Relaxed structures: I4/mmm In(110) on Fd-3m YRh2(100)

5 cells of In(110) on 2 of YRh2(100), with [1-13] along [001]; the film is strained by +1.2% and +0.2% in the plane and −1.2% along its normal. The learned potential PET-MAD placed the film on the substrate, for up to three pairs of terminations. DFT then relaxed up to 6 Å on each side of the interface, with the rest of the substrate held and the rest of the film rigid, and the same atoms of each slab alone.

The interface (25 In, 28 Rh and 14 Y atoms), relaxed in r2SCAN+rVV10:
67
Lattice="5.2905 5.2905 0 -5.2905 5.2905 0 0 0 36" pbc="T T F"
Rh -2.639 6.203 6.575
Rh 2.652 6.203 6.575
Y 0 5.227 7.109
Y 0 10.517 7.109
Rh -1.346 2.609 8.082
Rh 1.347 2.609 8.079
Rh -1.346 7.899 8.082
Rh 1.347 7.899 8.079
Y -2.644 5.191 9.041
Y 2.647 5.191 9.041
Rh 0 1.312 9.876
Rh 0.003 3.972 9.896
Rh 0.001 6.603 9.876
Rh 0.003 9.262 9.896
Y -2.646 7.883 10.846
Y 2.645 7.883 10.846
Rh -3.968 5.29 11.792
Rh -1.323 5.29 11.792
Rh 1.323 5.29 11.792
Rh 3.968 5.29 11.792
Y 0 2.645 12.727
Y 0 7.936 12.727
Rh -2.645 3.944 13.642
Rh 2.645 3.944 13.639
Rh -2.644 6.595 13.681
Rh 2.646 6.59 13.666
Y -0.009 5.282 14.576
Y -0.003 10.572 14.582
Rh -1.315 2.63 15.525
Rh 1.321 2.651 15.527
Rh -1.314 7.941 15.545
Rh 1.319 7.918 15.509
Y -2.642 5.279 16.395
Y 2.635 5.254 16.402
Rh 0.04 1.275 17.356
Rh 0.018 3.929 17.423
Rh 0.022 6.567 17.359
Rh 0.077 9.22 17.423
Y 2.649 7.922 18.194
Y -2.668 7.895 18.264
In 4.054 5.222 19.369
In -1.261 5.253 19.427
Rh 1.456 5.312 19.412
Rh -3.889 5.437 19.663
In 0.132 7.923 19.946
In 0.118 2.656 19.978
In 2.679 7.091 21.374
In -2.558 6.709 21.704
In 1.987 4.237 22.009
In -5.136 5.151 22.232
In -1.102 3.969 22.769
In 0.099 7.257 22.998
In 0.077 1.897 25.062
In 1.135 5.071 25.062
In -2.039 6.129 25.062
In 2.193 8.245 25.062
In -0.981 9.304 25.062
In 2.194 2.95 27.37
In -0.98 4.008 27.37
In -4.155 5.066 27.37
In 3.252 6.124 27.37
In 0.078 7.182 27.37
In 0.078 1.896 29.678
In 1.136 5.07 29.678
In -2.038 6.128 29.678
In 2.194 8.244 29.678
In -0.98 9.302 29.678

The slab of Fd-3m YRh2(100) alone (28 Rh and 14 Y atoms), relaxed in r2SCAN+rVV10:
42
Lattice="5.2905 5.2905 0 -5.2905 5.2905 0 0 0 25.6" pbc="T T F"
Rh -2.639 6.203 6.652
Rh 2.652 6.203 6.652
Y 0 5.227 7.186
Y 0 10.517 7.186
Rh -1.346 2.609 8.159
Rh 1.347 2.609 8.156
Rh -1.346 7.899 8.159
Rh 1.347 7.899 8.156
Y -2.644 5.191 9.118
Y 2.647 5.191 9.118
Rh 0 1.312 9.953
Rh 0.003 3.972 9.973
Rh 0.001 6.603 9.953
Rh 0.003 9.262 9.973
Y -2.646 7.883 10.923
Y 2.645 7.883 10.923
Rh -3.968 5.29 11.869
Rh -1.323 5.29 11.869
Rh 1.323 5.29 11.869
Rh 3.968 5.29 11.869
Y 0 2.645 12.805
Y 0 7.936 12.805
Rh -2.652 3.956 13.721
Rh 2.638 3.956 13.721
Rh -2.646 6.597 13.739
Rh 2.644 6.597 13.739
Y -5.248 5.288 14.675
Y 0.042 5.288 14.675
Rh -1.34 2.639 15.628
Rh 1.34 2.637 15.621
Rh -1.34 7.929 15.628
Rh 1.34 7.927 15.621
Y -2.545 5.282 16.513
Y 2.745 5.282 16.513
Rh 0.035 1.291 17.411
Rh 0.042 4 17.412
Rh 0.034 6.581 17.411
Rh 0.042 9.291 17.412
Y -2.553 2.639 18.436
Y -2.553 7.93 18.436
Rh -3.592 5.302 18.95
Rh 1.698 5.303 18.95

The strained slab of I4/mmm In(110) alone (25 In atoms), relaxed in r2SCAN+rVV10:
25
Lattice="5.2905 5.2905 0 -5.2905 5.2905 0 0 0 22.4" pbc="T T F"
In -0.035 1.891 6.411
In 1.023 5.062 6.413
In -2.155 6.124 6.414
In 2.083 8.236 6.411
In -1.094 9.292 6.414
In 2.077 2.948 8.823
In -1.096 4.008 8.818
In -4.271 5.063 8.817
In 3.139 6.121 8.817
In -0.035 7.179 8.818
In -0.034 1.899 11.207
In 1.024 5.073 11.207
In -2.15 6.132 11.207
In 2.082 8.248 11.207
In -1.092 9.306 11.207
In 2.084 2.952 13.515
In -1.091 4.01 13.515
In -4.265 5.068 13.515
In 3.142 6.126 13.515
In -0.033 7.184 13.515
In -0.032 1.898 15.823
In 1.026 5.072 15.823
In -2.149 6.13 15.823
In 2.084 8.246 15.823
In -1.091 9.305 15.823

The interface (25 In, 28 Rh and 14 Y atoms), relaxed in r2SCAN+rVV10:
67
Lattice="5.2905 5.2905 0 -5.2905 5.2905 0 0 0 36" pbc="T T F"
Y 0.003 2.637 6.524
Y 0.003 7.928 6.524
Rh -2.641 4.029 7.313
Rh 2.649 4.029 7.313
Rh -2.644 6.537 7.318
Rh 2.646 6.537 7.318
Y -0.004 5.283 8.385
Y -0.004 10.573 8.385
Rh -1.339 2.642 9.107
Rh 1.324 2.642 9.096
Rh -1.339 7.932 9.107
Rh 1.324 7.932 9.096
Y -2.646 5.291 10.135
Y 2.644 5.291 10.135
Rh 0.001 1.329 11.017
Rh 0.001 3.951 11.02
Rh 0.001 6.619 11.017
Rh 0.001 9.241 11.02
Y -2.645 2.645 11.968
Y 2.645 2.645 11.968
Rh -3.968 5.29 12.903
Rh -1.323 5.29 12.903
Rh 1.323 5.29 12.903
Rh 3.968 5.29 12.903
Y -0.005 2.66 13.836
Y -0.002 7.923 13.837
Rh -2.65 3.979 14.767
Rh 2.647 3.974 14.764
Rh -2.652 6.606 14.752
Rh 2.65 6.612 14.779
Y -5.282 5.294 15.672
Y -0.007 5.294 15.747
Rh 1.302 2.628 16.595
Rh -1.321 7.894 16.62
Rh 1.295 7.954 16.627
Rh -1.311 2.702 16.652
Y 2.691 5.304 17.483
Y -2.682 5.289 17.551
Rh 0.013 1.33 18.513
Rh -0.062 9.274 18.5
Rh 0.126 3.975 18.59
Rh 0.01 6.648 18.606
In 2.636 2.698 19.094
In 2.652 7.892 19.115
In -4.362 5.259 20.645
In -1.378 5.268 20.56
In 1.713 5.357 20.559
In -0.058 2.644 21.066
In -0.257 7.968 21.101
In -2.749 3.156 22.531
In 3.474 4.898 22.849
In -2.839 6.945 22.851
In 0.275 0.561 25.096
In 1.333 3.735 25.096
In -1.841 4.793 25.096
In 2.392 6.91 25.096
In -0.783 7.968 25.096
In -0.782 2.672 27.403
In 3.451 4.788 27.403
In 0.276 5.846 27.403
In -2.898 6.904 27.403
In 1.335 9.021 27.403
In 0.277 0.56 29.711
In 1.335 3.734 29.711
In -1.84 4.792 29.711
In 2.393 6.908 29.711
In -0.781 7.966 29.711

The slab of Fd-3m YRh2(100) alone (28 Rh and 14 Y atoms), relaxed in r2SCAN+rVV10:
42
Lattice="5.2905 5.2905 0 -5.2905 5.2905 0 0 0 25.6" pbc="T T F"
Y 0.003 2.637 6.886
Y 0.003 7.928 6.886
Rh -2.641 4.029 7.674
Rh 2.649 4.029 7.674
Rh -2.644 6.537 7.68
Rh 2.646 6.537 7.68
Y -0.004 5.283 8.747
Y -0.004 10.573 8.747
Rh -1.339 2.642 9.469
Rh 1.324 2.642 9.457
Rh -1.339 7.932 9.469
Rh 1.324 7.932 9.457
Y -2.646 5.291 10.496
Y 2.644 5.291 10.496
Rh 0.001 1.329 11.379
Rh 0.001 3.951 11.382
Rh 0.001 6.619 11.379
Rh 0.001 9.241 11.382
Y -2.645 2.645 12.329
Y 2.645 2.645 12.329
Rh -3.968 5.29 13.265
Rh -1.323 5.29 13.265
Rh 1.323 5.29 13.265
Rh 3.968 5.29 13.265
Y 0 2.644 14.24
Y 0 7.935 14.24
Rh -2.646 4.011 15.16
Rh 2.645 4.011 15.16
Rh -2.645 6.568 15.161
Rh 2.646 6.568 15.161
Y -0.001 5.29 16.128
Y 5.29 5.29 16.128
Rh -1.344 2.645 16.954
Rh 1.341 2.643 16.953
Rh -1.344 7.935 16.954
Rh 1.341 7.934 16.953
Y -2.646 5.29 18.123
Y 2.645 5.29 18.123
Rh -0.003 1.284 18.697
Rh 0.002 4.004 18.698
Rh -0.003 6.574 18.697
Rh 0.002 9.294 18.698

The interface (25 In, 28 Rh and 14 Y atoms), relaxed in r2SCAN+rVV10:
67
Lattice="5.2905 5.2905 0 -5.2905 5.2905 0 0 0 35.84" pbc="T T F"
Rh -2.644 3.994 6.561
Rh 2.646 3.994 6.561
Rh -2.645 6.574 6.561
Rh 2.646 6.574 6.561
Y -0.005 5.292 7.166
Y 5.286 5.292 7.166
Rh -1.298 2.645 8.289
Rh 1.294 2.643 8.283
Rh -1.298 7.936 8.289
Rh 1.294 7.934 8.283
Y -2.646 5.29 9.164
Y 2.644 5.29 9.164
Rh -0.002 1.293 10.12
Rh 0.001 3.995 10.119
Rh -0.002 6.584 10.12
Rh 0.001 9.285 10.119
Y -2.646 2.646 11.035
Y 2.644 2.646 11.035
Rh -3.968 5.29 12.008
Rh -1.323 5.29 12.008
Rh 1.323 5.29 12.008
Rh 3.968 5.29 12.008
Y 0 2.645 12.943
Y 0 7.936 12.943
Rh -2.646 3.961 13.861
Rh 2.649 3.958 13.868
Rh -2.652 6.617 13.869
Rh 2.65 6.619 13.872
Y -5.284 5.288 14.757
Y 0.01 5.291 14.778
Rh 1.305 7.931 15.746
Rh -1.321 2.664 15.767
Rh 1.301 2.655 15.755
Rh -1.318 7.916 15.765
Y -2.64 5.287 16.533
Y 2.666 5.292 16.531
Rh -0.011 1.291 17.599
Rh 0.034 6.593 17.647
Rh -0.014 9.282 17.596
Rh 0.019 3.977 17.68
Y 2.596 2.619 18.363
Y -2.645 2.674 18.374
In -4.273 5.284 19.724
In -1.381 5.295 19.746
In 1.701 5.312 19.651
In -0.103 7.909 20.098
In -0.039 2.695 20.21
In 3.04 3.82 21.969
In 3.14 6.897 22.029
In -3.56 6.535 22.475
In -0.234 5.353 22.661
In 0.923 8.841 22.727
In -0.132 0.239 24.959
In 0.926 3.413 24.959
In -2.248 4.471 24.959
In 1.984 6.587 24.959
In -1.19 7.645 24.959
In -1.189 2.35 27.266
In 3.043 4.466 27.266
In -0.131 5.524 27.266
In -3.305 6.582 27.266
In 0.927 8.698 27.266
In -0.131 0.237 29.574
In 0.927 3.412 29.574
In -2.247 4.47 29.574
In 1.985 6.586 29.574
In -1.189 7.644 29.574

The slab of Fd-3m YRh2(100) alone (28 Rh and 14 Y atoms), relaxed in r2SCAN+rVV10:
42
Lattice="5.2905 5.2905 0 -5.2905 5.2905 0 0 0 25.6" pbc="T T F"
Rh -2.644 3.994 6.888
Rh 2.646 3.994 6.888
Rh -2.645 6.574 6.889
Rh 2.646 6.574 6.889
Y -0.005 5.292 7.493
Y 5.286 5.292 7.493
Rh -1.298 2.645 8.616
Rh 1.294 2.643 8.611
Rh -1.298 7.936 8.616
Rh 1.294 7.934 8.611
Y -2.646 5.29 9.491
Y 2.644 5.29 9.491
Rh -0.002 1.293 10.447
Rh 0.001 3.995 10.446
Rh -0.002 6.584 10.447
Rh 0.001 9.285 10.446
Y -2.646 2.646 11.362
Y 2.644 2.646 11.362
Rh -3.968 5.29 12.335
Rh -1.323 5.29 12.335
Rh 1.323 5.29 12.335
Rh 3.968 5.29 12.335
Y 0 2.645 13.271
Y 0 7.936 13.271
Rh -2.654 3.966 14.202
Rh 2.638 3.966 14.201
Rh -2.653 6.616 14.201
Rh 2.637 6.616 14.201
Y -0.01 5.29 15.099
Y 5.281 5.29 15.1
Rh -1.285 2.644 16.062
Rh -1.286 7.935 16.063
Rh 1.366 2.646 16.151
Rh 1.366 7.935 16.155
Y -2.655 5.289 16.859
Y 2.635 5.29 16.86
Rh -0.02 1.246 17.888
Rh -0.022 4.042 17.889
Rh -0.022 6.537 17.889
Rh -0.025 9.332 17.89
Y -2.447 2.643 18.752
Y -2.458 7.934 18.751
